Relaxed point defects in K2CsVSe4 (Pnma)

Each is one defect in a periodic cell, named by the atoms that it adds and removes. Nearby atoms may have rearranged, and its site needn't be the most stable one. Unless it was free, the lattice is the bulk crystal's, which may come from another functional.

Se in place of one K atom (Cs8K15Se33V8, charge -1), loosely relaxed in r2SCAN+rVV10:
64
Lattice="-9.8581 0 -9.7986 -9.8581 0 9.7986 0 10.6515 -9.7986" pbc="T T T"
Se -8.178 9.82 -15.219
K -14.362 10.11 -12.677
K -4.534 10.13 -12.658
Se -11.898 7.93 -12.325
Se -7.002 7.931 -12.285
K -9.411 5.752 -11.87
K -9.503 10.168 -11.565
Se -9.811 2.663 -10.428
Se -6.573 4.497 -10.366
V -12.036 7.868 -10.057
V -7.682 2.668 -9.615
Se -13.129 5.985 -9.41
Se -13.095 9.734 -9.338
Se -3.187 9.813 -9.304
Se -9.908 7.779 -9.235
Cs -6.441 8.012 -8.862
Cs -16.231 7.869 -8.848
K -10.252 0.455 -7.817
K -10.417 4.878 -7.693
Se -7.839 2.727 -7.351
Se -12.697 2.573 -7.338
K -15.138 4.815 -6.947
K -5.458 4.928 -6.916
Cs -11.257 8.788 -6.057
Cs -1.448 7.985 -5.925
Se -4.919 7.959 -5.566
Se -17.978 6.095 -5.515
Se -8.265 6.291 -5.531
Se -14.767 7.988 -5.53
Se -7.978 10.023 -5.261
V -12.608 2.605 -5.067
V -16.927 7.955 -4.752
V -7.054 8.031 -4.725
Se -1.698 4.553 -4.458
Se -4.848 2.642 -4.399
Se -11.545 4.483 -4.383
Se -11.547 0.742 -4.32
Se -14.758 2.621 -4.282
Cs -8.314 2.607 -3.918
K -4.445 5.728 -2.936
K -14.289 5.786 -2.901
Se -6.91 7.875 -2.466
Se -11.867 7.98 -2.518
K -9.401 5.779 -2.111
K -9.27 10.096 -1.97
Cs -13.247 2.537 -1.009
Cs -3.49 2.613 -0.966
Se -6.616 0.761 -0.601
Se -9.807 2.711 -0.631
Se -6.595 4.519 -0.627
Se -16.476 0.749 -0.444
V -11.986 7.95 -0.253
V -7.654 2.656 0.126
Se -13.081 6.077 0.44
Se -9.848 7.919 0.578
K -10.332 4.765 1.972
Se -13.131 2.552 2.422
Se -7.7 2.675 2.376
K -15.417 0.369 2.839
K -5.346 0.463 2.814
Se -10.986 1.739 2.859
V -12.439 2.549 4.766
Cs -8.374 2.714 5.809
Se -11.578 0.943 6.137

Se in place of one V atom (Cs8K16Se33V7, charge +1), loosely relaxed in r2SCAN+rVV10:
64
Lattice="-9.8581 0 -9.7986 -9.8581 0 9.7986 0 10.6515 -9.7986" pbc="T T T"
Cs -11.3 8.022 -15.701
Se -8.065 9.807 -15.092
K -14.296 10.264 -12.663
K -4.512 10.015 -12.573
Se -7.052 7.722 -12.161
Se -11.932 8.097 -12.25
K -9.688 5.775 -11.9
K -9.311 10.136 -11.823
Se -9.813 2.301 -10.535
Se -6.904 4.865 -10.363
V -12.051 8.081 -9.987
Se -13 6.132 -9.31
Se -3.158 9.839 -9.322
Se -13.227 9.922 -9.292
Se -9.909 8.116 -9.192
Cs -16.276 7.924 -8.735
Cs -6.41 8.105 -8.726
K -10.021 4.826 -7.891
K -10.129 0.456 -7.826
Se -12.567 2.69 -7.356
Se -7.402 2.77 -7.261
K -15.146 4.783 -6.943
K -5.151 5.102 -6.578
Cs -11.321 7.865 -5.888
Se -18.028 6.067 -5.491
Se -8.187 9.885 -5.505
Se -14.786 7.83 -5.407
Se -4.91 8.166 -5.414
Se -8.059 6.169 -5.287
V -12.558 2.644 -5.089
V -2.86 2.664 -5.124
V -16.944 7.857 -4.65
V -7.068 8.116 -4.65
Se -11.489 0.777 -4.375
Se -1.775 4.543 -4.445
Se -14.729 2.616 -4.307
Se -11.503 4.491 -4.314
Se -4.939 2.675 -4.201
Cs -8.378 2.641 -3.939
K -14.411 5.639 -2.88
K -4.516 5.908 -2.782
Se -12.038 7.721 -2.432
Se -6.988 8.236 -2.375
K -9.776 9.912 -2.38
K -9.279 5.825 -2.026
Cs -13.041 2.749 -1.09
Cs -3.4 2.629 -0.976
Se -17.668 1.164 -0.688
Se -9.729 2.664 -0.646
Se -6.537 0.779 -0.533
Se -6.53 4.536 -0.492
V -12.033 7.897 -0.162
V -7.601 2.651 0.181
Se -16.239 2.873 0.489
Se -9.861 7.927 0.557
Se -13.116 6.097 0.686
K -10.383 0.544 2.011
K -10.306 4.796 2.021
Se -7.758 2.635 2.435
Se -12.904 2.704 2.413
K -5.273 0.529 2.84
K -15.024 0.298 3.209
Se -11.698 0.721 5.259
Cs -8.436 2.682 5.78

Se in place of one V atom (Cs8K16Se33V7, charge +3), relaxed in r2SCAN+rVV10:
64
Lattice="-9.8581 0 -9.7986 -9.8581 0 9.7986 0 10.6515 -9.7986" pbc="T T T"
Cs -11.268 8.004 -15.639
Se -7.973 9.704 -14.821
K -13.969 10.375 -12.831
K -4.567 10.072 -12.601
Se -11.974 8.037 -12.238
Se -7.157 7.454 -12.045
K -9.957 5.669 -11.693
K -9.468 10.137 -11.747
Se -6.802 5.297 -11.044
Se -16.405 10.546 -10.811
Se -9.967 2.618 -10.373
Se -7.703 2.623 -9.997
V -12.121 8.017 -9.979
Se -13.06 6.052 -9.358
Se -13.334 9.843 -9.321
Se -3.204 9.908 -9.273
Se -9.998 8.105 -9.128
Cs -6.425 8.144 -8.716
Cs -16.314 7.667 -8.639
K -10.183 0.464 -7.704
Se -7.37 2.612 -7.72
K -10.167 4.866 -7.714
Se -12.582 2.681 -7.421
K -15.133 4.711 -6.966
K -5.153 5.033 -6.675
Cs -11.259 7.993 -5.786
Se -18.03 6.034 -5.593
Se -8.152 9.989 -5.535
Se -14.76 7.728 -5.353
Se -4.89 8.28 -5.39
V -12.464 2.683 -5.165
V -2.83 2.649 -5.111
Se -7.937 6.329 -4.928
V -16.908 7.695 -4.626
V -6.997 8.34 -4.595
Se -11.335 0.825 -4.504
Se -11.344 4.542 -4.49
Se -1.805 4.572 -4.462
Se -4.962 2.625 -4.294
Se -14.603 2.681 -4.33
Cs -18.196 2.736 -3.99
Cs -8.333 2.667 -3.921
K -14.004 5.667 -2.946
K -4.583 5.871 -2.852
Se -11.943 7.966 -2.401
Se -7.086 8.545 -2.18
K -9.511 5.817 -1.89
K -9.847 10.292 -1.919
Cs -3.582 2.631 -0.997
Cs -13.432 2.705 -0.916
Se -9.926 2.64 -0.652
Se -6.708 4.513 -0.657
Se -6.713 0.755 -0.579
V -12.057 7.989 -0.133
V -7.773 2.65 0.109
Se -13.175 6.141 0.577
Se -9.908 7.98 0.669
K -10.397 0.547 2.005
K -10.414 4.794 1.996
Se -12.845 2.627 2.434
Se -7.837 2.692 2.372
K -5.308 0.639 2.788
K -15.04 0.235 3.129
Se -11.611 0.775 5.377

Se in place of one V atom (Cs8K16Se33V7, charge -3), loosely relaxed in r2SCAN+rVV10:
64
Lattice="-9.8581 0 -9.7986 -9.8581 0 9.7986 0 10.6515 -9.7986" pbc="T T T"
Cs -11.264 8.107 -15.681
Se -8.126 9.884 -15.186
K -14.303 10.15 -12.685
K -4.45 10.187 -12.674
Se -6.948 7.979 -12.252
Se -11.901 7.962 -12.233
K -9.506 5.704 -11.81
K -9.411 10.135 -11.814
Se -10.259 2.661 -10.616
Se -6.61 4.963 -10.496
V -11.974 7.983 -9.951
Se -13.026 9.856 -9.258
Se -13.034 6.12 -9.203
Se -9.818 8.014 -9.176
Se -3.176 9.863 -9.205
Cs -16.213 7.966 -8.816
Cs -6.342 8.026 -8.814
K -10.028 0.655 -8.109
K -10.035 4.67 -8.11
Se -12.677 2.666 -7.315
Se -7.758 2.669 -7.021
K -5.398 4.825 -7.005
K -15.225 4.83 -6.904
Cs -11.259 7.878 -5.877
Se -14.743 8.022 -5.528
Se -4.88 7.958 -5.516
Se -17.984 6.125 -5.411
Se -8.127 6.101 -5.388
Se -8.118 9.857 -5.417
V -12.588 2.662 -5.058
V -2.779 2.66 -5.122
V -16.896 8.008 -4.711
V -7.037 7.973 -4.708
Se -1.713 4.552 -4.469
Se -11.544 0.785 -4.315
Se -14.749 2.663 -4.297
Se -4.903 2.654 -4.281
Se -11.539 4.536 -4.312
Cs -8.388 2.663 -3.816
Cs -18.159 2.662 -3.631
K -14.301 5.825 -2.907
K -4.457 5.772 -2.86
Se -11.902 8 -2.434
Se -6.949 8.003 -2.449
K -9.408 5.841 -2.016
K -9.513 10.269 -2.006
Cs -3.651 2.639 -0.925
Cs -13.493 2.672 -0.931
Se -16.478 0.386 -0.679
Se -6.716 0.788 -0.455
Se -9.936 2.665 -0.536
Se -6.704 4.521 -0.47
V -11.976 7.994 -0.149
V -7.795 2.66 0.277
Se -16.779 2.681 0.421
Se -13.019 6.122 0.564
Se -9.818 7.969 0.623
K -10.323 0.473 2.105
K -10.327 4.853 2.111
Se -12.763 2.655 2.406
Se -7.856 2.667 2.551
K -15.269 0.507 2.777
K -5.369 0.499 2.891
Se -11.565 0.773 5.337

Se in place of one V atom (Cs8K16Se33V7, charge +2, atomic moments summing to 0.6 μB), loosely relaxed in r2SCAN+rVV10:
64
Lattice="-9.8581 0 -9.7986 -9.8581 0 9.7986 0 10.6515 -9.7986" pbc="T T T"
Cs -11.276 8.015 -15.622
Se -7.981 9.729 -14.847
K -14.043 10.332 -12.775
K -4.575 10.063 -12.604
Se -11.954 8.071 -12.2
Se -7.084 7.424 -12.087
K -9.947 5.68 -11.696
K -9.421 10.111 -11.747
Se -6.858 5.181 -11.033
Se -9.938 2.649 -10.329
Se -7.66 2.683 -9.924
V -12.044 8.02 -9.928
Se -13.024 6.07 -9.303
Se -3.183 9.892 -9.271
Se -13.179 9.839 -9.19
Se -9.896 8.036 -9.131
Cs -16.25 7.845 -8.726
Cs -6.392 8.082 -8.745
K -10.144 0.477 -7.708
K -10.158 4.852 -7.712
Se -7.388 2.691 -7.623
Se -12.604 2.657 -7.406
K -15.155 4.737 -6.998
K -5.156 5.047 -6.651
Cs -11.281 7.983 -5.82
Se -18.021 6.047 -5.619
Se -8.176 9.953 -5.576
Se -14.765 7.759 -5.39
Se -4.908 8.245 -5.405
V -12.493 2.668 -5.148
V -2.841 2.665 -5.093
Se -7.97 6.265 -5.049
V -16.909 7.714 -4.645
V -7.044 8.278 -4.642
Se -11.375 0.809 -4.469
Se -11.38 4.534 -4.479
Se -1.797 4.575 -4.44
Se -14.635 2.668 -4.332
Se -4.972 2.658 -4.268
Cs -18.204 2.677 -3.962
Cs -8.362 2.666 -3.933
K -14.059 5.654 -2.952
K -4.553 5.918 -2.803
Se -11.965 7.924 -2.4
Se -7.064 8.518 -2.27
K -9.441 5.854 -1.944
K -9.908 10.283 -1.931
Se -16.676 0.07 -1.24
Cs -3.543 2.642 -0.984
Cs -13.469 2.654 -0.893
Se -9.911 2.654 -0.656
Se -6.691 0.77 -0.568
Se -6.687 4.532 -0.608
V -12.049 7.961 -0.128
V -7.763 2.66 0.124
Se -13.156 6.116 0.597
Se -9.896 7.959 0.66
K -10.386 0.526 1.995
K -10.394 4.797 1.996
Se -7.841 2.679 2.386
Se -12.834 2.652 2.453
K -5.326 0.6 2.799
K -15.056 0.291 3.123
Se -11.649 0.768 5.377

Cs in place of one Se atom (Cs9K16Se31V8, charge +1), relaxed in r2SCAN+rVV10:
64
Lattice="-9.8581 0 -9.7986 -9.8581 0 9.7986 0 10.6515 -9.7986" pbc="T T T"
Cs -11.322 7.986 -15.586
Se -8.203 9.882 -15.296
V -7.096 8.089 -14.478
K -4.103 9.982 -12.932
K -14.304 10.089 -12.6
Se -12.094 7.629 -12.16
Se -6.937 8.269 -12.196
K -9.842 9.975 -12.053
K -9.279 5.843 -11.815
Se -9.748 2.665 -10.482
Se -6.556 4.547 -10.326
V -12.041 7.938 -9.903
V -7.621 2.657 -9.655
Se -3.361 9.948 -9.456
Se -13.052 9.894 -9.37
Se -9.848 8.035 -9.237
Se -13.061 6.22 -8.864
Cs -16.293 7.966 -8.884
Cs -6.428 7.82 -8.728
K -10.407 0.557 -7.834
K -10.229 4.83 -7.763
Se -7.776 2.626 -7.394
Se -12.833 2.761 -7.387
K -5.347 4.763 -6.91
K -15.358 4.851 -6.862
Cs -11.287 7.928 -5.881
Se -14.844 7.999 -5.558
Se -4.9 7.924 -5.508
Se -8.1 9.809 -5.544
Se -8.107 6.063 -5.436
Se -18.028 6.162 -5.223
V -2.785 2.558 -5.054
V -12.691 2.711 -5.123
V -7.068 7.965 -4.753
Se -11.687 0.753 -4.526
Se -11.577 4.531 -4.37
Se -1.777 4.46 -4.338
Se -4.915 2.405 -4.163
Se -14.79 2.724 -4.24
Cs -8.516 2.679 -4.061
K -4.739 5.683 -3.111
K -14.391 5.854 -2.876
Se -7.016 8.023 -2.492
Se -11.802 7.861 -2.429
K -9.392 5.79 -2.018
K -9.397 10.172 -2.017
Cs -13.258 2.731 -0.979
Cs -3.201 3.164 -1.022
Cs -6.322 0.816 -0.914
Se -9.819 2.369 -0.777
Se -6.55 4.588 -0.654
Se -16.416 0.794 -0.57
V -12.054 8.027 -0.18
V -8.109 3.323 0.393
Se -13.086 6.163 0.586
Se -9.952 8.092 0.691
K -10.337 0.481 2.012
K -10.453 4.922 2.252
Se -7.607 2.373 2.381
Se -12.792 2.617 2.489
K -15.257 0.433 2.8
K -5.102 0.35 3.184
Se -11.417 0.749 5.337
Cs -8.378 2.637 5.778

Cs in place of one Se atom (Cs9K16Se31V8, charge +3), relaxed in r2SCAN+rVV10:
64
Lattice="-9.8581 0 -9.7986 -9.8581 0 9.7986 0 10.6515 -9.7986" pbc="T T T"
Cs -11.338 8.049 -15.646
Se -7.99 10.018 -15.449
K -4.566 10.123 -12.595
K -14.439 10.02 -12.498
Se -7.148 8.073 -12.325
Se -11.907 7.952 -12.249
K -9.421 5.82 -12.023
K -9.51 10.182 -11.688
Se -8.993 2.677 -10.894
Se -6.099 4.471 -9.992
V -11.979 7.895 -9.985
Se -13.152 6.072 -9.29
Se -12.96 9.816 -9.275
Se -3.301 9.919 -9.288
Se -9.849 7.81 -9.185
Cs -16.255 7.997 -8.858
Cs -6.396 7.984 -8.861
K -10.626 0.427 -7.654
K -10.58 4.899 -7.722
Cs -7.129 2.639 -7.246
Se -13.079 2.681 -6.956
K -15.38 4.966 -6.953
K -4.75 5.3 -6.618
Cs -11.332 7.901 -5.847
Se -7.993 5.953 -5.669
Se -18.141 6.235 -5.508
Se -8.28 9.74 -5.496
Se -14.818 7.77 -5.409
Se -4.962 8.198 -5.425
V -3.002 2.655 -5.08
V -7.135 7.917 -4.795
V -16.994 8.047 -4.789
V -13.044 2.677 -4.688
Se -1.958 4.567 -4.419
Se -5.124 2.658 -4.252
Se -11.845 0.861 -4.123
Se -11.841 4.481 -4.106
Cs -8.57 2.679 -3.755
Se -15.309 2.674 -3.603
K -4.545 5.852 -2.799
K -14.437 5.961 -2.673
Se -7.137 7.879 -2.532
Se -11.908 8.04 -2.444
K -9.389 10.153 -2.195
K -9.525 5.804 -1.86
V -16.572 2.669 -1.36
Cs -12.934 2.653 -0.905
Cs -3.337 2.657 -0.95
Se -6.581 0.769 -0.607
Se -9.747 2.667 -0.576
Se -6.57 4.548 -0.623
Se -15.975 0.839 -0.225
V -11.981 8.098 -0.179
V -7.573 2.665 0.101
Se -12.952 6.171 0.532
Se -9.852 8.194 0.625
K -10.257 0.483 1.975
K -10.269 4.827 1.994
Se -7.634 2.674 2.35
Se -12.92 2.657 2.455
K -5.521 0.374 2.85
K -14.589 0.005 3.189
Cs -8.923 2.634 5.284
Se -11.831 0.73 5.37

Cs in place of one Se atom (Cs9K16Se31V8, charge +2, atomic moments summing to 0.9 μB), relaxed in r2SCAN+rVV10:
64
Lattice="-9.8581 0 -9.7986 -9.8581 0 9.7986 0 10.6515 -9.7986" pbc="T T T"
Cs -11.323 8.021 -15.566
Se -8.194 9.882 -15.3
V -7.093 8.087 -14.487
K -4.079 9.986 -12.962
K -14.303 10.075 -12.594
Se -12.108 7.601 -12.153
Se -6.931 8.27 -12.203
K -9.855 9.928 -12.077
K -9.272 5.841 -11.814
Se -9.746 2.66 -10.478
Se -6.559 4.539 -10.321
V -12.048 7.939 -9.901
V -7.62 2.647 -9.653
Se -3.367 9.931 -9.462
Se -13.042 9.912 -9.391
Se -9.85 8.041 -9.246
Cs -16.279 8.041 -8.868
Se -13.075 6.23 -8.847
Cs -6.436 7.789 -8.726
K -10.403 0.549 -7.842
K -10.225 4.823 -7.772
Se -7.778 2.61 -7.394
Se -12.835 2.754 -7.387
K -5.37 4.748 -6.914
K -15.284 4.893 -6.794
Cs -11.286 7.924 -5.883
Se -14.842 8.01 -5.563
Se -4.902 7.9 -5.509
Se -8.079 9.822 -5.547
Se -8.11 6.065 -5.434
Se -18.028 6.16 -5.247
V -12.695 2.709 -5.122
V -2.779 2.56 -5.048
V -7.064 7.965 -4.752
Se -11.685 0.756 -4.512
Se -11.585 4.531 -4.372
Se -1.765 4.458 -4.329
Se -14.796 2.72 -4.245
Se -4.909 2.405 -4.14
Cs -8.524 2.658 -4.117
K -4.731 5.676 -3.141
K -14.401 5.853 -2.863
Se -7.006 8.008 -2.485
Se -11.812 7.858 -2.43
K -9.396 5.83 -2.148
K -9.398 10.166 -2.006
Cs -13.307 2.717 -0.981
Cs -3.16 3.204 -1.024
Cs -6.318 0.784 -0.945
Se -9.797 2.409 -0.744
Se -6.587 4.589 -0.653
Se -16.419 0.788 -0.581
V -12.059 8.008 -0.183
V -8.125 3.372 0.423
Se -13.106 6.148 0.568
Se -9.954 8.048 0.695
K -10.369 0.446 2.044
K -10.549 4.97 2.319
Se -7.589 2.404 2.362
Se -12.79 2.625 2.491
K -15.247 0.446 2.796
K -5.049 0.316 3.215
Se -11.396 0.759 5.331
Cs -8.371 2.64 5.824

K in place of one Se atom (Cs8K17Se31V8, charge +1), relaxed in r2SCAN+rVV10:
64
Lattice="-9.8581 0 -9.7986 -9.8581 0 9.7986 0 10.6515 -9.7986" pbc="T T T"
Cs -11.316 7.967 -15.574
Se -8.208 9.887 -15.345
V -7.083 8.148 -14.454
K -4.113 10.061 -12.923
K -14.322 10.102 -12.587
Se -12.092 7.678 -12.163
Se -6.929 8.431 -12.169
K -9.853 10.016 -12.054
K -9.284 5.892 -11.791
Se -9.762 2.688 -10.482
Se -6.569 4.556 -10.323
V -12.053 7.958 -9.904
V -7.64 2.67 -9.646
Se -3.466 9.99 -9.492
Se -13.066 9.909 -9.358
Se -9.862 8.056 -9.229
Se -13.081 6.22 -8.903
Cs -16.315 7.972 -8.865
Cs -6.46 7.802 -8.696
K -10.441 0.594 -7.824
K -10.239 4.857 -7.766
Se -7.797 2.645 -7.384
Se -12.826 2.81 -7.358
K -5.349 4.765 -6.879
K -15.366 4.86 -6.867
Cs -11.288 7.934 -5.876
Se -4.897 7.907 -5.483
Se -14.838 8.05 -5.545
Se -8.084 9.804 -5.509
Se -8.116 6.063 -5.424
Se -17.995 6.195 -5.158
V -2.772 2.586 -5.063
V -12.682 2.736 -5.097
V -7.063 7.951 -4.724
Se -11.702 0.755 -4.53
Se -11.563 4.543 -4.323
Se -1.749 4.474 -4.329
Se -4.903 2.438 -4.174
Se -14.786 2.756 -4.227
Cs -8.478 2.669 -4.035
K -4.692 5.695 -3.067
K -14.433 5.891 -2.876
Se -7.017 8.001 -2.462
Se -11.83 7.89 -2.427
K -9.402 5.787 -1.985
K -9.387 10.188 -2.04
Cs -13.268 2.744 -0.975
Cs -3.238 3.081 -1.001
K -6.364 0.71 -0.773
Se -9.814 2.339 -0.762
Se -6.531 4.516 -0.696
Se -16.434 0.807 -0.562
V -12.102 8.08 -0.186
V -8.031 3.2 0.354
Se -13.092 6.199 0.59
Se -9.998 8.173 0.687
K -10.324 0.484 2.022
K -10.385 4.911 2.209
Se -7.541 2.307 2.368
Se -12.764 2.653 2.478
K -15.247 0.474 2.79
K -5.049 0.342 3.223
Se -11.409 0.771 5.324
Cs -8.37 2.655 5.775

K in place of one Se atom (Cs8K17Se31V8, charge +3), loosely relaxed in r2SCAN+rVV10:
64
Lattice="-9.8581 0 -9.7986 -9.8581 0 9.7986 0 10.6515 -9.7986" pbc="T T T"
Cs -11.333 8.281 -15.69
Se -7.913 10.089 -15.569
K -4.594 10.127 -12.594
Se -7.204 8.138 -12.388
K -14.563 10.017 -12.41
Se -11.964 7.96 -12.275
K -9.437 5.859 -12.105
K -9.552 10.215 -11.702
Se -9.125 2.668 -10.874
V -11.988 7.893 -10.012
Se -6.248 4.483 -9.849
Se -13.095 6.044 -9.276
Se -9.84 7.867 -9.256
Se -12.993 9.798 -9.288
Se -3.247 9.939 -9.285
Cs -16.249 7.964 -8.884
Cs -6.386 8.017 -8.887
K -10.324 0.52 -8.066
K -10.286 4.816 -8.111
K -6.632 2.673 -7.167
K -15.39 4.922 -6.977
Se -13.042 2.666 -6.833
K -4.629 5.375 -6.573
K -14.51 10.607 -6.582
Cs -11.332 7.688 -5.897
Se -7.898 5.89 -5.792
Se -18.186 6.306 -5.578
Se -8.325 9.674 -5.566
Se -14.83 7.73 -5.415
Se -4.968 8.256 -5.414
V -3.013 2.655 -5.029
V -7.142 7.877 -4.859
V -17.005 8.096 -4.855
V -13.127 2.66 -4.563
Se -1.981 4.57 -4.36
Se -5.152 2.659 -4.239
Se -11.95 0.856 -3.955
Cs -8.654 2.673 -3.941
Se -11.95 4.46 -3.943
Se -15.427 2.662 -3.446
K -4.582 5.847 -2.787
K -14.557 5.96 -2.614
Se -7.202 7.82 -2.594
Se -11.961 8.025 -2.478
K -9.426 10.113 -2.288
K -9.568 5.764 -1.877
V -16.685 2.666 -1.217
Cs -3.388 2.659 -0.924
Cs -13.008 2.653 -0.835
Se -9.777 2.662 -0.662
Se -6.602 0.774 -0.61
Se -6.598 4.549 -0.62
V -11.988 8.094 -0.215
Se -16.115 0.843 -0.051
V -7.621 2.665 0.07
Se -12.986 6.182 0.504
Se -9.843 8.133 0.55
K -10.281 0.462 1.946
K -10.281 4.863 1.955
Se -7.715 2.672 2.323
Se -12.893 2.664 2.502
K -5.538 0.411 2.816
Cs -8.94 2.637 5.284
Se -11.852 0.727 5.42

K in place of one Se atom (Cs8K17Se31V8, charge +2, atomic moments summing to 0.9 μB), relaxed in r2SCAN+rVV10:
64
Lattice="-9.8581 0 -9.7986 -9.8581 0 9.7986 0 10.6515 -9.7986" pbc="T T T"
Cs -11.316 8.027 -15.545
Se -8.2 9.886 -15.367
V -7.086 8.151 -14.464
K -4.097 10.056 -12.934
K -14.319 10.089 -12.585
Se -12.102 7.643 -12.153
Se -6.932 8.457 -12.178
K -9.872 9.959 -12.066
K -9.263 5.891 -11.783
Se -9.746 2.683 -10.49
Se -6.56 4.557 -10.315
V -12.064 7.95 -9.898
V -7.628 2.667 -9.651
Se -3.471 9.982 -9.506
Se -13.053 9.922 -9.376
Se -9.872 8.05 -9.224
Se -13.108 6.226 -8.882
Cs -16.308 8.053 -8.85
Cs -6.468 7.798 -8.704
K -10.432 0.584 -7.849
K -10.236 4.848 -7.776
Se -7.796 2.626 -7.393
Se -12.829 2.793 -7.36
K -5.377 4.754 -6.897
K -15.285 4.908 -6.774
Cs -11.293 7.928 -5.871
Se -4.899 7.876 -5.491
Se -14.838 8.058 -5.539
Se -8.063 9.814 -5.508
Se -8.125 6.068 -5.42
Se -18.001 6.195 -5.177
V -12.689 2.727 -5.097
V -2.768 2.586 -5.047
V -7.057 7.948 -4.723
Se -11.694 0.76 -4.511
Se -11.581 4.541 -4.323
Se -1.743 4.474 -4.317
Se -14.795 2.738 -4.232
Se -4.9 2.435 -4.147
Cs -8.495 2.642 -4.092
K -4.683 5.684 -3.103
K -14.441 5.899 -2.854
Se -6.998 7.983 -2.454
Se -11.834 7.89 -2.425
K -9.408 5.838 -2.125
K -9.379 10.177 -2.021
Cs -13.294 2.737 -0.977
Cs -3.178 3.113 -1.007
K -6.353 0.74 -0.817
Se -9.768 2.321 -0.738
Se -6.57 4.466 -0.734
Se -16.421 0.809 -0.576
V -12.11 8.065 -0.186
V -8.089 3.292 0.4
Se -13.121 6.187 0.568
Se -10.005 8.121 0.699
K -10.36 0.442 2.069
Se -7.485 2.306 2.31
K -10.532 5.008 2.311
Se -12.762 2.66 2.488
K -15.231 0.484 2.793
K -4.986 0.289 3.241
Se -11.396 0.776 5.332
Cs -8.367 2.656 5.802

V in place of one Se atom (Cs8K16Se31V9, charge +1), relaxed in r2SCAN+rVV10:
64
Lattice="-9.8581 0 -9.7986 -9.8581 0 9.7986 0 10.6515 -9.7986" pbc="T T T"
Cs -11.326 7.957 -15.609
Se -8.093 9.917 -15.281
K -4.508 10.137 -12.604
K -14.39 10.162 -12.523
Se -11.931 8.003 -12.194
Se -7.027 8.002 -12.243
K -9.44 5.849 -11.804
K -9.442 10.165 -11.823
Se -9.774 2.649 -10.163
Se -6.469 4.692 -9.939
V -12 7.964 -9.926
Se -3.24 9.888 -9.253
Se -13.102 6.098 -9.239
Se -13.022 9.835 -9.169
V -7.549 2.674 -9.059
Se -9.854 7.924 -9.143
Cs -16.25 7.902 -8.782
Cs -6.389 8.091 -8.785
K -10.46 0.405 -7.679
K -10.469 4.908 -7.674
Se -12.828 2.652 -7.242
K -15.262 4.84 -6.859
K -5.153 5.005 -6.764
Cs -11.325 8.021 -5.814
Se -8.104 6.067 -5.48
Se -18.046 6.141 -5.413
Se -14.799 7.915 -5.443
Se -4.946 8.066 -5.442
Se -8.189 9.842 -5.406
V -12.755 2.651 -4.972
V -2.834 2.666 -5.036
V -16.958 8.007 -4.71
V -7.103 7.974 -4.706
Se -11.657 0.785 -4.297
Se -5.002 2.668 -4.304
Se -11.658 4.519 -4.299
Se -1.804 4.547 -4.286
Se -14.91 2.648 -4.129
Cs -8.46 2.656 -4.045
K -4.509 5.84 -2.803
K -14.391 5.808 -2.74
Se -11.93 7.969 -2.401
Se -7.03 7.976 -2.44
K -9.441 5.808 -2.039
K -9.447 10.125 -2.001
V -17.301 2.658 -1.099
Cs -13.215 2.668 -0.907
Cs -3.433 2.662 -0.948
Se -9.822 2.663 -0.715
Se -6.631 0.785 -0.605
Se -6.631 4.541 -0.609
Se -16.305 0.653 -0.107
V -12.004 8.014 -0.131
V -7.681 2.665 0.083
Se -13.036 6.147 0.621
Se -9.857 8.046 0.653
K -10.25 0.468 1.964
K -10.249 4.866 1.957
Se -7.784 2.668 2.351
Se -12.686 2.676 2.499
K -5.416 0.484 2.928
K -14.99 0.328 3.045
Se -11.67 0.772 5.494
Cs -8.654 2.656 5.545

V in place of one Se atom (Cs8K16Se31V9, charge +3, atomic moments summing to 1.7 μB), loosely relaxed in r2SCAN+rVV10:
64
Lattice="-9.8581 0 -9.7986 -9.8581 0 9.7986 0 10.6515 -9.7986" pbc="T T T"
Se -8.123 9.91 -15.27
K -4.565 10.089 -12.564
K -14.391 10.062 -12.522
Se -7.09 7.932 -12.235
Se -11.931 8.059 -12.188
K -9.544 5.881 -11.879
K -9.39 10.172 -11.778
Se -9.328 2.657 -10.517
Se -6.262 4.536 -9.928
V -12.01 7.978 -9.919
V -7.391 2.653 -9.334
Se -13.097 6.093 -9.26
Se -3.234 9.902 -9.268
Se -9.869 7.932 -9.136
Se -13.071 9.832 -9.136
Cs -16.274 7.896 -8.778
Cs -6.415 8.092 -8.779
K -10.508 0.347 -7.61
K -10.512 4.978 -7.616
Se -12.904 2.663 -7.099
K -15.327 4.894 -6.911
K -5.066 5.081 -6.599
Cs -1.522 7.936 -5.817
Cs -11.379 8.046 -5.817
Se -8.128 6.076 -5.481
Se -18.118 6.133 -5.435
Se -14.851 7.845 -5.424
Se -4.99 8.128 -5.426
Se -8.253 9.849 -5.418
V -2.942 2.666 -4.99
V -12.867 2.658 -4.843
V -17.011 7.97 -4.71
V -7.148 8.005 -4.706
Se -1.926 4.565 -4.252
Se -11.748 0.829 -4.203
Se -5.089 2.667 -4.241
Se -11.744 4.482 -4.197
Cs -8.495 2.66 -4.035
Se -15.128 2.656 -3.871
K -4.557 5.886 -2.763
K -14.389 5.906 -2.719
Se -11.939 7.925 -2.391
Se -7.085 8.027 -2.434
K -9.539 10.09 -2.087
K -9.395 5.802 -1.99
V -16.584 2.662 -1.843
Cs -3.371 2.663 -0.962
Cs -12.963 2.652 -0.835
Se -9.722 2.664 -0.723
Se -6.546 0.783 -0.568
Se -6.538 4.536 -0.572
Se -16.119 0.772 -0.142
V -12.015 8.012 -0.123
V -7.594 2.663 0.099
Se -13.08 6.161 0.664
Se -9.872 8.054 0.657
K -10.259 0.494 1.945
K -10.248 4.846 1.928
Se -7.726 2.665 2.362
Se -12.753 2.673 2.543
K -5.47 0.429 2.888
K -14.917 0.252 3.21
Cs -8.917 2.657 5.375
Se -11.794 0.755 5.53
